Relaxed structures: I41/amd WB(001) on Fm-3m Cu(100)

8 cells of WB(001) on 13 of Cu(100), with [110] along [015]; the film is strained by +3.0% and +3.0% in the plane and −2.0% along its normal. The learned potential PET-MAD placed the film on the substrate, for up to three pairs of terminations. DFT then relaxed up to 6 Å on each side of the interface, with the rest of the substrate held and the rest of the film rigid, and the same atoms of each slab alone.

The interface (48 B, 91 Cu and 48 W atoms), relaxed in r2SCAN+rVV10:
187
Lattice="-7.5718 -5.0479 0 5.0479 -7.5718 0 0 0 38.4" pbc="T T F"
Cu -2.524 -10.097 7.526
Cu 0 -10.097 7.526
Cu -5.048 -7.573 7.526
Cu -2.524 -7.573 7.526
Cu 0 -7.573 7.526
Cu 2.524 -7.573 7.526
Cu -5.048 -5.049 7.526
Cu -2.524 -5.049 7.526
Cu 0 -5.049 7.526
Cu 2.524 -5.049 7.526
Cu -2.524 -2.525 7.526
Cu 0 -2.525 7.526
Cu 0 -0.001 7.526
Cu -1.263 -11.359 9.244
Cu -3.787 -8.835 9.244
Cu -1.263 -8.835 9.244
Cu 1.261 -8.835 9.244
Cu -6.31 -6.311 9.244
Cu -3.787 -6.311 9.244
Cu -1.263 -6.311 9.244
Cu 1.261 -6.311 9.244
Cu 3.785 -6.311 9.244
Cu -3.787 -3.787 9.244
Cu -1.263 -3.787 9.244
Cu 1.261 -3.787 9.244
Cu -1.263 -1.263 9.244
Cu -2.523 -10.095 11.022
Cu 0.001 -10.095 11.022
Cu -5.047 -7.571 11.022
Cu -2.523 -7.571 11.022
Cu 0.001 -7.571 11.022
Cu 2.525 -7.571 11.022
Cu -7.571 -5.047 11.022
Cu -5.047 -5.047 11.022
Cu -2.523 -5.047 11.022
Cu 0.001 -5.047 11.022
Cu 2.525 -5.047 11.022
Cu -2.523 -2.523 11.022
Cu 0.001 -2.523 11.022
Cu -1.262 -11.358 12.775
Cu -3.786 -8.834 12.775
Cu -1.262 -8.834 12.775
Cu 1.262 -8.834 12.775
Cu -6.31 -6.31 12.775
Cu -3.786 -6.31 12.775
Cu -1.262 -6.31 12.775
Cu 1.262 -6.31 12.775
Cu 3.786 -6.31 12.775
Cu -3.786 -3.786 12.775
Cu -1.262 -3.786 12.775
Cu 1.262 -3.786 12.775
Cu -1.262 -1.262 12.775
Cu -2.509 -12.591 14.538
Cu -2.537 -10.124 14.538
Cu 0.01 -10.102 14.535
Cu -2.527 -7.565 14.54
Cu -0.006 -7.582 14.536
Cu 2.514 -7.565 14.534
Cu -2.497 -5.06 14.54
Cu -5.053 -5.049 14.539
Cu -0.026 -5.036 14.539
Cu 2.529 -5.046 14.539
Cu -2.519 -2.513 14.535
Cu 0.005 -2.529 14.539
Cu -5.048 -7.571 14.563
Cu -1.29 -8.879 16.215
Cu 1.218 -6.284 16.219
Cu -3.74 -3.809 16.22
Cu -1.234 -1.216 16.213
Cu -3.766 -8.846 16.306
Cu -6.329 -6.294 16.309
Cu -3.776 -6.288 16.309
Cu 1.251 -3.807 16.309
Cu -1.23 -11.352 16.378
Cu 1.261 -8.831 16.372
Cu -1.258 -6.34 16.374
Cu 3.76 -6.316 16.372
Cu -1.265 -3.757 16.365
Cu -5.057 -7.576 18.095
Cu -2.633 -7.527 18.065
Cu -5.084 -5.149 18.071
Cu 2.577 -4.952 18.066
Cu 0.091 -2.565 18.059
Cu -2.348 -10.057 18.185
Cu 4.875 -7.603 18.188
Cu 0.035 -5.212 18.178
Cu -2.551 -4.868 18.176
Cu -0.383 -8.342 18.304
Cu 1.735 -7.187 18.32
Cu -4.27 -2.895 18.316
Cu -2.15 -1.733 18.304
B 1.26 -8.823 19.742
B -2.524 -11.346 19.87
B -1.889 -8.184 19.88
B 1.898 -5.672 19.883
B -1.261 -5.036 19.869
B -4.425 -4.399 19.884
B -0.635 -1.886 19.876
B -5.048 -7.558 20.073
W -0.676 -10.091 20.398
W -3.791 -9.425 20.371
W 3.198 -7.552 20.397
W -0.011 -6.885 20.396
W -3.177 -6.301 20.37
W -6.305 -5.693 20.374
W 0.654 -3.769 20.369
W -2.514 -3.188 20.395
W 1.262 -8.822 22.125
W -2.525 -11.345 22.16
W -1.893 -8.175 22.163
W -5.048 -7.56 22.234
W 1.905 -5.672 22.165
W -1.263 -5.035 22.159
W -4.429 -4.398 22.166
W -0.633 -1.897 22.162
B -0.636 -10.079 22.815
B -3.782 -9.448 22.816
B 3.159 -7.563 22.814
B 0.002 -6.926 22.814
B -3.162 -6.291 22.816
B -6.315 -5.671 22.817
B 0.637 -3.78 22.815
B -2.526 -3.145 22.815
B -2.212 -9.761 23.862
B 1.577 -7.251 23.854
B -1.581 -6.607 23.864
B -4.733 -5.972 23.882
B 2.208 -4.099 23.882
B -0.945 -3.464 23.864
B -4.102 -2.82 23.854
B -0.314 -0.31 23.861
W -0.31 -8.505 24.531
W -3.461 -7.874 24.549
W 3.472 -5.986 24.537
W 0.318 -5.355 24.538
W -2.843 -4.716 24.539
W -5.998 -4.085 24.537
W 0.935 -2.197 24.549
W -2.214 -1.565 24.53
W -2.208 -9.768 26.277
W 1.577 -7.244 26.277
W -1.577 -6.613 26.277
W -4.732 -5.982 26.277
W 2.208 -4.089 26.277
W -0.947 -3.458 26.277
W -4.101 -2.827 26.277
W -0.316 -0.303 26.277
B -0.316 -8.505 26.941
B -3.471 -7.874 26.941
B 3.47 -5.981 26.941
B 0.315 -5.35 26.941
B -2.84 -4.719 26.941
B -5.995 -4.088 26.941
B 0.946 -2.195 26.941
B -2.209 -1.564 26.941
B -0.632 -10.083 28.035
B -3.787 -9.451 28.035
B 3.153 -7.559 28.035
B -0.001 -6.928 28.035
B -3.156 -6.297 28.035
B -6.311 -5.666 28.035
B 0.63 -3.773 28.035
B -2.525 -3.142 28.035
W -2.523 -11.344 28.636
W 1.263 -8.82 28.636
W -1.892 -8.189 28.636
W -5.047 -7.558 28.636
W 1.894 -5.665 28.636
W -1.261 -5.034 28.636
W -4.416 -4.403 28.636
W -0.63 -1.879 28.636
W -0.635 -10.085 30.429
W -3.79 -9.454 30.429
W 3.151 -7.561 30.429
W -0.004 -6.93 30.429
W -3.159 -6.299 30.429
W -6.314 -5.668 30.429
W 0.627 -3.775 30.429
W -2.528 -3.144 30.429
B -2.526 -11.346 30.892
B 1.26 -8.822 30.892
B -1.895 -8.191 30.892
B -5.05 -7.56 30.892
B 1.891 -5.667 30.892
B -1.264 -5.036 30.892
B -4.419 -4.405 30.892
B -0.633 -1.881 30.892

The strained slab of I41/amd WB(001) alone (48 B and 48 W atoms), relaxed in r2SCAN+rVV10:
96
Lattice="-7.5718 -5.0479 0 5.0479 -7.5718 0 0 0 24" pbc="T T F"
B -2.522 -11.342 6.531
B 1.264 -8.818 6.531
B -1.891 -8.187 6.531
B -5.046 -7.556 6.531
B 1.895 -5.663 6.531
B -1.26 -5.032 6.531
B -4.415 -4.401 6.531
B -0.629 -1.877 6.531
W -0.629 -10.08 6.969
W -3.784 -9.449 6.969
W 3.157 -7.556 6.969
W 0.002 -6.925 6.969
W -3.153 -6.294 6.969
W -6.308 -5.663 6.969
W 0.633 -3.77 6.969
W -2.522 -3.139 6.969
W -2.522 -11.342 8.773
W 1.264 -8.818 8.773
W -1.891 -8.187 8.773
W -5.046 -7.556 8.773
W 1.895 -5.663 8.773
W -1.26 -5.032 8.773
W -4.415 -4.401 8.773
W -0.629 -1.877 8.773
B -0.629 -10.08 9.403
B -3.784 -9.449 9.403
B 3.157 -7.556 9.403
B 0.002 -6.925 9.403
B -3.153 -6.294 9.403
B -6.308 -5.663 9.403
B 0.633 -3.77 9.403
B -2.522 -3.139 9.403
B -2.206 -9.765 10.466
B 1.58 -7.24 10.466
B -1.576 -6.609 10.466
B -4.73 -5.979 10.466
B 2.21 -4.086 10.466
B -0.944 -3.455 10.466
B -4.099 -2.824 10.466
B -0.314 -0.3 10.466
W -0.314 -8.502 11.131
W -3.468 -7.872 11.131
W 3.472 -5.979 11.131
W 0.317 -5.348 11.131
W -2.838 -4.717 11.131
W -5.992 -4.086 11.131
W 0.948 -2.193 11.131
W -2.207 -1.562 11.131
W -2.206 -9.765 12.87
W 1.58 -7.241 12.87
W -1.575 -6.61 12.87
W -4.73 -5.979 12.87
W 2.211 -4.086 12.87
W -0.944 -3.455 12.87
W -4.099 -2.824 12.87
W -0.313 -0.3 12.87
B -0.314 -8.502 13.534
B -3.469 -7.871 13.534
B 3.472 -5.978 13.534
B 0.317 -5.347 13.534
B -2.838 -4.716 13.534
B -5.993 -4.085 13.534
B 0.948 -2.192 13.534
B -2.207 -1.561 13.534
B -0.63 -10.079 14.628
B -3.785 -9.448 14.628
B 3.156 -7.555 14.628
B 0.001 -6.924 14.628
B -3.154 -6.293 14.628
B -6.309 -5.662 14.628
B 0.632 -3.769 14.628
B -2.523 -3.138 14.628
W -2.52 -11.341 15.23
W 1.265 -8.817 15.23
W -1.889 -8.186 15.23
W -5.044 -7.555 15.23
W 1.896 -5.662 15.23
W -1.258 -5.031 15.23
W -4.413 -4.4 15.23
W -0.628 -1.876 15.23
W -0.633 -10.082 17.023
W -3.788 -9.451 17.023
W 3.153 -7.558 17.023
W -0.002 -6.927 17.023
W -3.157 -6.296 17.023
W -6.312 -5.665 17.023
W 0.629 -3.772 17.023
W -2.526 -3.141 17.023
B -2.524 -11.343 17.485
B 1.262 -8.819 17.485
B -1.893 -8.188 17.485
B -5.048 -7.557 17.485
B 1.893 -5.664 17.485
B -1.262 -5.033 17.485
B -4.417 -4.402 17.485
B -0.631 -1.878 17.485
